Relaxed structures: I4/mmm In(110) on Pnma PdSi(111)

8 cells of In(110) on 2 of PdSi(111), with [1-1-1] along [1-10]; the film is strained by +2.5% and −1.4% in the plane and −0.8% along its normal. The learned potential PET-MAD placed the film on the substrate, for up to three pairs of terminations. DFT then relaxed up to 6 Å on each side of the interface, with the rest of the substrate held and the rest of the film rigid, and the same atoms of each slab alone.

The interface (In40Pd40Si40), relaxed in r2SCAN+rVV10:
120
Lattice="6.5564 0 0 3.007 13.6065 0 0 0 35.84" pbc="T T F"
Si 4.129 2.334 6.523
Si 2.355 9.137 6.523
Si 2.203 5.691 6.721
Si 6.369 6.335 6.736
Si 6.984 12.494 6.721
Si 4.594 13.138 6.736
Pd 5.799 0.563 6.759
Pd 4.025 7.367 6.759
Pd 4.732 4.612 7.015
Pd 2.957 11.416 7.015
Si 6.537 2.949 7.126
Si 4.762 9.753 7.126
Pd 2.277 3.467 7.826
Pd 7.059 10.27 7.826
Pd 3.245 0.793 8.3
Pd 8.026 7.596 8.3
Si 5.672 1.265 9.007
Si 3.897 8.068 9.007
Pd 5.624 6.286 9.237
Pd 3.849 13.089 9.237
Si 4.023 4.442 9.346
Si 1.5 5.376 9.269
Si 8.805 11.246 9.346
Si 6.282 12.179 9.269
Pd 6.487 3.557 9.613
Pd 4.713 10.361 9.613
Si 1.644 1.83 9.726
Si 6.426 8.633 9.726
Pd 4.074 2.304 10.568
Pd 2.3 9.108 10.568
Pd 3.194 6.381 10.798
Pd 7.976 13.184 10.798
Si 0.834 0.041 11.594
Si 5.616 6.844 11.594
Pd 7.363 5.121 11.809
Pd 5.588 11.924 11.809
Si 5.796 3.258 11.983
Si 3.225 4.226 11.965
Si 4.021 10.061 11.983
Si 8.007 11.03 11.965
Pd 1.658 2.364 12.139
Pd 6.44 9.167 12.139
Si 3.405 0.64 12.354
Si 8.187 7.444 12.354
Pd 5.824 1.086 13.145
Pd 4.049 7.89 13.145
Pd 4.967 5.161 13.426
Pd 3.197 11.962 13.433
Si 7.392 5.617 14.216
Si 5.626 12.431 14.21
Pd 2.59 3.898 14.446
Pd 7.37 10.692 14.418
Si 1.018 2.031 14.607
Si 4.981 2.996 14.601
Si 5.799 8.835 14.608
Si 3.209 9.797 14.594
Pd 3.431 1.129 14.763
Pd 8.22 7.934 14.755
Si 3.425 6.22 14.989
Si 8.198 13.013 14.988
Pd 5.834 6.682 15.767
Pd 4.063 13.462 15.78
Pd 6.718 3.96 16.002
Pd 4.959 10.764 15.973
Si 2.619 4.469 16.9
Si 7.404 11.188 16.87
Pd 4.364 2.719 17.023
Pd 2.629 9.528 17.021
Si 6.741 1.786 17.098
Si 7.551 7.76 17.225
Si 4.997 8.639 17.2
Si 2.788 0.889 17.284
Pd 3.441 6.795 17.351
Pd 8.2 13.554 17.363
Si 5.176 5.022 17.699
Si 3.408 11.815 17.676
Pd 7.479 5.607 18.197
Pd 5.747 12.309 18.221
Pd 1.848 2.776 18.5
Pd 6.701 9.548 18.663
In 5.421 7.081 19.735
In 6.008 1.315 19.777
In 2.247 7.707 19.814
In 4.119 3.64 19.943
In 7.982 11.799 19.87
In 4.485 10.716 20.086
In 2.391 0.585 20.196
In 1.07 4.363 20.579
In 6.761 9.346 21.709
In 3.29 5.878 22.268
In 3.059 12.881 22.321
In 6.402 6.245 22.547
In 3.247 9.316 22.48
In 2.961 2.415 22.572
In 6.202 2.613 22.55
In 6.315 12.522 22.555
In 1.57 0.809 24.766
In 4.848 0.809 24.766
In 1.502 4.21 24.766
In 4.78 4.21 24.766
In 4.712 7.612 24.766
In 7.99 7.612 24.766
In 4.644 11.013 24.766
In 7.923 11.013 24.766
In 3.176 2.504 27.082
In 6.454 2.504 27.082
In 3.108 5.906 27.082
In 6.386 5.906 27.082
In 3.04 9.307 27.082
In 6.318 9.307 27.082
In 2.972 12.709 27.082
In 6.251 12.709 27.082
In 1.571 0.807 29.399
In 4.849 0.807 29.399
In 1.503 4.209 29.399
In 4.781 4.209 29.399
In 4.713 7.611 29.399
In 7.992 7.611 29.399
In 4.646 11.012 29.399
In 7.924 11.012 29.399

The strained slab of I4/mmm In(110) alone (In40), relaxed in r2SCAN+rVV10:
40
Lattice="6.5564 0 0 3.007 13.6065 0 0 0 22.4" pbc="T T F"
In 4.925 0.843 6.572
In 1.647 0.862 6.571
In 1.583 4.248 6.559
In 4.86 4.254 6.569
In 4.806 7.658 6.562
In 8.086 7.651 6.567
In 8.006 11.047 6.562
In 4.736 11.065 6.576
In 3.235 2.548 8.898
In 6.513 2.546 8.898
In 3.174 5.942 8.897
In 6.455 5.949 8.89
In 3.124 9.346 8.89
In 6.399 9.345 8.9
In 3.038 12.746 8.895
In 6.32 12.75 8.902
In 1.577 0.859 11.207
In 4.855 0.859 11.207
In 1.509 4.261 11.207
In 4.787 4.261 11.207
In 4.72 7.662 11.207
In 7.998 7.662 11.207
In 4.652 11.064 11.207
In 7.93 11.064 11.207
In 3.183 2.555 13.523
In 6.462 2.555 13.523
In 3.115 5.956 13.523
In 6.394 5.956 13.523
In 3.048 9.358 13.523
In 6.326 9.358 13.523
In 2.98 12.759 13.523
In 6.258 12.759 13.523
In 1.578 0.858 15.84
In 4.857 0.858 15.84
In 1.511 4.26 15.84
In 4.789 4.26 15.84
In 4.721 7.661 15.84
In 7.999 7.661 15.84
In 4.653 11.063 15.84
In 7.931 11.063 15.84

The interface (In40Pd40Si40), relaxed in r2SCAN+rVV10:
120
Lattice="6.5564 0 0 3.007 13.6065 0 0 0 36" pbc="T T F"
Pd 3.446 0.49 6.512
Pd 1.671 7.293 6.512
Si 5.744 1.084 6.895
Si 3.969 7.887 6.895
Si 1.625 5.044 7.14
Si 6.407 11.847 7.14
Pd 5.692 6.141 7.243
Pd 3.917 12.944 7.243
Si 3.985 4.408 7.274
Si 8.766 11.211 7.274
Pd 6.48 3.381 7.473
Pd 4.705 10.184 7.473
Si 1.674 1.706 7.594
Si 6.456 8.51 7.594
Pd 4.104 2.253 8.504
Pd 2.329 9.056 8.504
Pd 3.266 6.35 8.829
Pd 8.047 13.153 8.829
Si 0.874 0.01 9.499
Si 5.655 6.813 9.499
Pd 7.399 5.051 9.71
Pd 5.624 11.855 9.71
Si 3.252 4.153 9.81
Si 8.033 10.957 9.81
Si 5.837 3.221 9.874
Si 4.062 10.024 9.874
Pd 1.685 2.309 10.068
Pd 6.467 9.112 10.068
Si 3.406 0.571 10.256
Si 1.631 7.374 10.256
Pd 5.848 1.068 11.062
Pd 4.073 7.871 11.062
Pd 4.976 5.14 11.312
Pd 3.201 11.943 11.312
Si 7.391 5.597 12.096
Si 5.616 12.4 12.096
Pd 2.581 3.873 12.312
Pd 7.363 10.677 12.312
Si 1.014 2.01 12.485
Si 5 2.979 12.467
Si 5.796 8.814 12.485
Si 3.225 9.782 12.467
Pd 3.433 1.116 12.641
Pd 8.215 7.919 12.641
Si 3.405 6.196 12.857
Si 8.187 12.999 12.857
Pd 5.817 6.656 13.651
Pd 4.051 13.454 13.651
Pd 6.73 3.92 13.913
Pd 4.961 10.712 13.917
Si 2.611 4.388 14.725
Si 7.404 11.187 14.71
Pd 4.352 2.658 14.918
Pd 2.583 9.451 14.908
Si 2.784 0.805 15.114
Si 6.759 1.758 15.089
Si 7.564 7.59 15.133
Si 4.989 8.557 15.115
Pd 3.431 6.709 15.282
Pd 8.22 13.509 15.261
Si 5.188 4.987 15.502
Si 3.409 11.783 15.494
Pd 7.59 5.404 16.232
Pd 5.822 12.232 16.194
Pd 1.947 2.677 16.501
Pd 6.746 9.511 16.505
Si 2.601 10.058 17.327
Si 4.367 3.235 17.369
Pd 6.089 1.496 17.543
Pd 4.329 8.341 17.585
Si 2.069 0.567 17.773
Si 2.635 6.649 17.794
Si 6.836 7.387 17.79
Si 7.48 13.342 17.762
Pd 5.199 5.58 17.864
Pd 3.449 12.386 17.868
Si 6.89 3.775 18.092
Si 5.173 10.641 18.067
Pd 2.649 4.397 18.603
Pd 7.517 11.119 18.728
In 3.133 2.072 20.035
In 2.847 8.977 20.042
In 6.223 8.957 20.217
In 6.328 2.047 20.312
In 7.111 5.515 20.264
In 5.668 12.491 20.299
In 3.96 5.737 20.492
In 9.119 12.413 20.536
In 8.119 7.399 22.529
In 4.358 10.69 22.543
In 4.634 0.603 22.593
In 1.45 0.677 22.614
In 1.857 3.945 22.594
In 5.137 3.878 22.609
In 4.846 7.503 22.699
In 7.641 10.747 22.653
In 3.199 2.289 24.932
In 6.477 2.289 24.932
In 3.131 5.69 24.932
In 6.409 5.69 24.932
In 3.063 9.092 24.932
In 6.341 9.092 24.932
In 2.995 12.494 24.932
In 6.273 12.494 24.932
In 1.595 0.583 27.248
In 4.873 0.583 27.248
In 1.527 3.984 27.248
In 4.805 3.984 27.248
In 4.737 7.386 27.248
In 8.015 7.386 27.248
In 4.669 10.787 27.248
In 7.947 10.787 27.248
In 3.2 2.288 29.565
In 6.478 2.288 29.565
In 3.132 5.689 29.565
In 6.41 5.689 29.565
In 3.064 9.091 29.565
In 6.343 9.091 29.565
In 2.996 12.492 29.565
In 6.275 12.492 29.565

The interface (In40Pd40Si40), relaxed in r2SCAN+rVV10:
120
Lattice="6.5564 0 0 3.007 13.6065 0 0 0 38.4" pbc="T T F"
Pd 2.421 3.44 7.636
Pd 7.203 10.243 7.636
Pd 3.433 0.661 7.936
Pd 1.658 7.464 7.936
Si 5.712 1.195 8.395
Si 3.937 7.998 8.395
Si 1.464 5.291 8.715
Si 6.245 12.094 8.715
Si 4.134 4.405 8.849
Pd 5.691 6.219 8.762
Si 8.915 11.208 8.849
Pd 3.916 13.022 8.762
Si 1.631 1.758 9.093
Pd 6.433 3.47 9.062
Si 6.413 8.561 9.093
Pd 4.658 10.273 9.062
Pd 4.136 2.243 10.102
Pd 2.361 9.046 10.102
Pd 3.231 6.341 10.258
Pd 8.013 13.144 10.258
Si 0.857 0.019 11.045
Si 5.638 6.822 11.045
Pd 7.397 5.086 11.252
Pd 5.622 11.889 11.252
Si 5.836 3.244 11.449
Si 3.248 4.185 11.358
Si 4.061 10.047 11.449
Si 8.03 10.988 11.358
Pd 1.668 2.331 11.554
Pd 6.45 9.134 11.554
Si 3.401 0.584 11.784
Si 8.182 7.387 11.784
Pd 5.835 1.065 12.576
Pd 4.061 7.868 12.576
Pd 4.972 5.151 12.843
Pd 3.197 11.954 12.843
Si 7.391 5.597 13.633
Si 5.616 12.4 13.633
Pd 2.581 3.873 13.849
Pd 7.363 10.677 13.849
Si 1.014 2.01 14.023
Si 5 2.979 14.005
Si 5.796 8.814 14.023
Si 3.225 9.782 14.005
Pd 3.433 1.116 14.178
Pd 8.215 7.919 14.178
Si 3.405 6.196 14.394
Si 8.187 12.999 14.394
Pd 5.824 6.649 15.186
Pd 4.049 13.455 15.18
Pd 4.967 10.721 15.449
Pd 6.739 3.909 15.457
Si 2.614 4.381 16.265
Si 7.397 11.175 16.271
Pd 4.357 2.649 16.45
Pd 2.599 9.45 16.46
Si 5.001 8.563 16.643
Si 2.781 0.795 16.663
Si 6.756 1.749 16.651
Si 7.568 7.601 16.656
Pd 3.428 6.703 16.802
Pd 8.199 13.505 16.799
Si 5.177 4.965 17.019
Si 3.393 11.768 16.981
Pd 7.604 5.416 17.787
Pd 5.835 12.218 17.804
Pd 1.966 2.714 18.061
Pd 6.778 9.507 18.078
Si 4.338 3.231 18.901
Si 2.539 10.064 18.938
Pd 6.06 1.467 19.099
Pd 4.321 8.299 19.066
Si 2.052 0.549 19.23
Si 6.848 7.333 19.242
Si 2.775 6.423 19.295
Pd 3.387 12.361 19.311
Pd 5.174 5.551 19.36
Si 7.587 13.046 19.359
Si 6.915 3.752 19.605
Si 5.146 10.583 19.599
In 3.818 1.493 21.185
In 2.816 4.434 21.172
In 2.007 8.443 21.182
In 5.387 8.097 21.64
In 0.484 1.118 21.661
In 6.536 11.597 21.694
In 3.152 11.44 21.887
In 6.137 4.832 21.976
In 4.516 3.064 23.844
In 4.032 6.383 23.757
In 7.999 13.43 23.837
In 1.328 3.072 23.929
In 7.58 6.617 23.871
In 7.831 9.849 23.934
In 4.603 9.822 24.028
In 4.822 13.184 23.969
In 3.083 1.366 26.228
In 6.362 1.366 26.228
In 3.015 4.767 26.228
In 6.294 4.767 26.228
In 2.948 8.169 26.228
In 6.226 8.169 26.228
In 2.88 11.57 26.228
In 6.158 11.57 26.228
In 1.411 3.061 28.544
In 4.69 3.061 28.544
In 4.622 6.463 28.544
In 7.9 6.463 28.544
In 4.554 9.864 28.544
In 7.832 9.864 28.544
In 4.486 13.266 28.544
In 7.764 13.266 28.544
In 3.085 1.364 30.861
In 6.363 1.364 30.861
In 3.017 4.766 30.861
In 6.295 4.766 30.861
In 2.949 8.168 30.861
In 6.227 8.168 30.861
In 2.881 11.569 30.861
In 6.159 11.569 30.861
